Relaxed point defects in ZrSe2 (P63/mmc)

Each is one defect in a periodic cell, named by the atoms that it adds and removes. Nearby atoms may have rearranged, and its site needn't be the most stable one. Unless it was free, the lattice is the bulk crystal's, which may come from another functional.

One Se vacancy (Se47Zr24, charge +2), loosely relaxed in r2SCAN:
71
Lattice="0 0 13.0769 11.463 6.6182 0 0 13.2364 0" pbc="T T T"
Zr 0.003 6.536 0.1
Zr 1.864 9.894 0.072
Zr 9.595 16.511 0.068
Se 3.804 2.206 1.469
Se 5.811 5.424 1.531
Se 7.66 8.83 1.472
Se 5.656 12.044 1.533
Se 0.005 8.748 1.635
Se 3.794 8.811 1.628
Se 1.938 12.118 1.59
Se 7.668 15.432 1.628
Se 9.523 18.73 1.589
Se 1.847 5.292 1.663
Se 9.612 11.922 1.661
Zr 3.793 11.03 3.258
Zr 7.675 17.648 3.261
Zr -0.001 4.717 3.575
Se -0.001 2.421 4.691
Se 5.777 5.494 4.887
Se 7.66 8.849 4.95
Se 5.683 12.113 4.897
Se 3.8 2.236 4.951
Se 3.775 8.887 4.962
Se 1.933 12.112 4.963
Se 7.69 15.503 4.962
Se 9.531 18.731 4.972
Se 1.889 5.647 5.122
Se 9.565 12.261 5.118
Se 11.46 15.432 5.104
Zr 1.937 3.31 6.536
Zr 7.622 6.613 6.463
Zr 5.705 9.925 6.469
Zr 9.528 9.923 6.535
Zr 3.836 13.232 6.468
Zr 5.763 16.542 6.468
Zr 1.895 9.969 6.599
Zr 9.566 16.588 6.603
Zr 11.458 13.287 6.772
Se 3.826 4.349 8.077
Se 7.59 4.455 8.066
Se 5.746 7.749 8.059
Se 9.491 7.747 8.087
Se 11.458 10.949 8.113
Se 7.638 10.965 8.077
Se 3.861 11.071 8.063
Se 1.97 14.371 8.087
Se 5.716 14.363 8.056
Se 1.892 7.799 8.244
Se 9.566 14.422 8.246
Se 11.461 17.621 8.199
Zr 7.591 8.784 9.702
Zr 3.868 15.406 9.701
Zr 11.46 15.443 9.901
Se 3.993 4.395 11.379
Se 7.462 11.011 11.374
Se 1.959 1.197 11.48
Se 5.766 7.681 11.459
Se 9.505 7.819 11.483
Se 3.743 10.97 11.522
Se 5.692 14.299 11.452
Se 7.72 17.587 11.526
Se 1.834 7.691 11.591
Se 11.459 10.916 11.639
Se 0.002 10.973 11.565
Se 9.629 14.304 11.595
Zr 2.21 3.437 12.854
Zr 9.25 10.063 12.858
Zr 7.648 6.608 13.035
Zr 3.809 13.217 13.034
Zr 5.569 9.837 13.072
Zr 5.889 16.448 13.069

One Zr vacancy (Se48Zr23, charge -4), loosely relaxed in r2SCAN:
71
Lattice="0 0 13.0769 11.463 6.6182 0 0 13.2364 0" pbc="T T T"
Zr 1.832 3.351 0.108
Zr 9.63 9.97 0.119
Zr 11.46 13.141 0.112
Se 0.007 2.127 1.433
Se 1.993 5.559 1.412
Se 9.49 12.172 1.439
Se 5.789 5.47 1.582
Se 9.49 5.49 1.58
Se 0.001 8.846 1.55
Se 7.62 8.809 1.554
Se 3.813 8.89 1.582
Se 1.975 12.104 1.584
Se 5.679 12.089 1.579
Se 3.842 15.426 1.551
Se 7.649 15.509 1.584
Zr 3.825 11.028 3.27
Zr 7.647 17.649 3.27
Se 5.788 5.477 4.954
Se 9.492 5.491 4.958
Se 7.62 8.809 4.991
Se 0 8.851 4.989
Se 3.816 8.888 4.955
Se 1.973 12.103 4.951
Se 5.68 12.09 4.956
Se 3.846 15.426 4.986
Se 7.647 15.508 4.953
Se 0.002 2.128 5.106
Se 1.988 5.558 5.123
Se 9.488 12.173 5.102
Zr 1.834 3.35 6.427
Zr 9.631 9.974 6.423
Zr 11.462 13.146 6.425
Zr 5.705 3.32 6.549
Zr 1.907 9.899 6.549
Zr 3.801 13.257 6.549
Zr 7.666 6.636 6.554
Zr 5.759 9.936 6.554
Zr 9.559 16.516 6.551
Se 3.848 4.299 8.142
Se 7.636 4.41 8.076
Se 5.738 7.724 8.101
Se 1.826 7.8 8.141
Se 9.445 7.751 8.14
Se 7.613 10.923 8.139
Se 3.817 11.029 8.075
Se 11.458 11.026 8.085
Se 5.73 14.337 8.099
Se 2.019 14.366 8.136
Se 9.63 14.417 8.135
Se 11.462 17.646 8.099
Zr 7.578 8.788 9.811
Zr 3.886 15.398 9.811
Zr 11.456 15.517 9.809
Se 3.849 4.302 11.474
Se 5.73 7.718 11.514
Se 1.827 7.798 11.473
Se 9.448 7.75 11.478
Se 7.615 10.925 11.479
Se 3.819 11.029 11.542
Se 11.455 11.024 11.527
Se 5.735 14.333 11.513
Se 2.015 14.366 11.477
Se 9.628 14.413 11.479
Se 7.638 17.645 11.544
Se 11.461 17.648 11.514
Zr 5.703 3.312 13.062
Zr 7.662 6.638 13.061
Zr 1.905 9.898 13.061
Zr 5.76 9.93 13.061
Zr 3.801 13.258 13.066
Zr 9.563 16.513 13.066

One interstitial Zr atom (Se48Zr25, charge +4), relaxed in r2SCAN:
73
Lattice="0 0 13.0769 11.463 6.6182 0 0 13.2364 0" pbc="T T T"
Zr 5.808 3.353 0.031
Zr 0 6.518 0.029
Zr 5.648 9.974 0.031
Se 7.616 8.835 1.532
Se 11.461 15.407 1.53
Se 3.842 15.451 1.535
Se 1.863 5.441 1.598
Se 5.823 5.51 1.604
Se 11.456 8.791 1.585
Se 3.777 8.9 1.6
Se 1.881 12.143 1.585
Se 5.641 12.127 1.599
Se 9.599 12.054 1.6
Se 7.684 15.521 1.602
Se 9.576 18.762 1.583
Zr 0.004 4.376 3.268
Zr 3.791 11.046 3.269
Zr 7.672 17.663 3.267
Zr 11.46 19.85 3.269
Se 1.861 5.436 4.94
Se 5.823 5.51 4.944
Se 3.782 8.906 4.938
Se 5.636 12.131 4.94
Se 9.61 12.057 4.938
Se 7.684 15.522 4.944
Se 0.003 2.177 4.958
Se 9.576 5.528 4.956
Se 0.005 8.8 5.006
Se 7.624 8.837 5.008
Se 1.89 12.15 4.959
Se 3.855 15.457 5.012
Zr 0.008 6.529 6.511
Zr 5.658 9.974 6.508
Zr 5.817 16.593 6.515
Zr 2.028 3.329 6.614
Zr 7.57 6.703 6.614
Zr 1.877 9.818 6.614
Zr 9.443 9.95 6.612
Zr 3.9 13.324 6.616
Zr 9.594 16.435 6.615
Se 1.974 1.139 8.142
Se 0 4.357 8.064
Se 3.869 4.389 8.134
Se 7.699 4.444 8.069
Se 1.871 7.69 8.13
Se 5.731 7.777 8.123
Se 9.485 7.761 8.148
Se 0.002 10.951 8.147
Se 7.596 11.009 8.128
Se 3.774 11.057 8.065
Se 9.601 14.309 8.124
Se 5.737 14.39 8.135
Zr 0 8.779 9.813
Zr 7.604 8.845 9.809
Zr 3.853 15.46 9.806
Se 3.864 4.384 11.493
Se 1.867 7.685 11.488
Se 5.721 7.772 11.486
Se 9.485 7.756 11.474
Se 7.589 11.008 11.488
Se 11.456 10.965 11.548
Se 9.593 14.304 11.487
Se 1.975 14.375 11.476
Se 5.732 14.389 11.492
Se 11.462 17.571 11.475
Se 7.688 4.439 11.554
Se 3.766 11.055 11.552
Zr 2.017 3.327 13.008
Zr 7.559 6.71 12.998
Zr 1.872 9.813 13.006
Zr 9.434 9.948 13.004
Zr 3.894 13.321 13.006
Zr 9.589 16.429 13

Zr in place of one Se atom (Se47Zr25, charge +6), relaxed in r2SCAN:
72
Lattice="0 0 13.0769 11.463 6.6182 0 0 13.2364 0" pbc="T T T"
Zr 7.511 6.581 0.092
Zr 3.958 13.196 0.099
Zr 2.189 3.393 0.273
Zr 0.001 7.06 0.258
Zr 9.279 10.019 0.262
Se 0 2.444 1.457
Se 3.774 8.918 1.516
Se 7.698 15.536 1.521
Se 5.749 5.511 1.582
Se 1.834 5.608 1.603
Se 9.489 5.633 1.574
Se 7.515 8.861 1.628
Se 5.724 12.127 1.583
Se 9.634 12.226 1.606
Se 1.98 12.251 1.574
Se 3.967 15.476 1.63
Se 0.007 9.149 1.66
Zr 0.003 4.455 3.342
Zr 3.812 11.002 3.279
Zr 7.659 17.624 3.279
Se -0.001 2.262 4.924
Se 5.714 5.384 4.9
Se 3.812 8.82 4.912
Se 5.749 12.004 4.907
Se 1.962 12.054 4.943
Se 7.655 15.437 4.909
Se 7.671 8.73 5.007
Se 9.607 12.09 5.045
Se 3.788 15.344 5.008
Se 11.456 15.359 5.036
Se 9.498 18.676 4.958
Se 1.857 5.473 5.052
Zr 7.495 6.441 6.439
Zr 3.957 13.058 6.438
Zr 1.966 3.281 6.466
Zr 5.706 9.781 6.532
Zr 9.497 9.898 6.464
Zr 5.759 16.391 6.532
Zr 0 6.721 6.624
Zr 1.938 9.893 6.553
Zr 9.518 16.51 6.558
Se 3.83 4.318 8.084
Se 9.49 7.614 8.085
Se 5.806 7.675 8.132
Se 7.631 10.935 8.087
Se 3.846 10.964 8.08
Se 1.971 14.235 8.091
Se 5.648 14.289 8.131
Se 7.597 17.586 8.083
Se 11.46 17.571 8.085
Se 1.87 7.712 8.191
Se 9.594 14.326 8.193
Se 11.455 10.821 8.371
Zr 11.458 8.498 9.496
Zr 3.845 2.281 9.822
Zr -0.001 8.845 9.84
Zr 7.606 8.894 9.816
Se 0.001 11.091 11.426
Se 1.82 1.46 11.477
Se 3.822 4.407 11.53
Se 7.657 4.555 11.476
Se 5.778 7.789 11.468
Se 9.635 8.066 11.472
Se 7.642 11.024 11.52
Se 3.818 11.177 11.478
Se 5.678 14.413 11.459
Se 1.826 7.807 11.592
Se 9.642 14.419 11.595
Zr 5.631 9.928 13.013
Zr 1.92 10.134 13.031
Zr 5.845 16.547 13.011
Zr 9.549 16.75 13.037
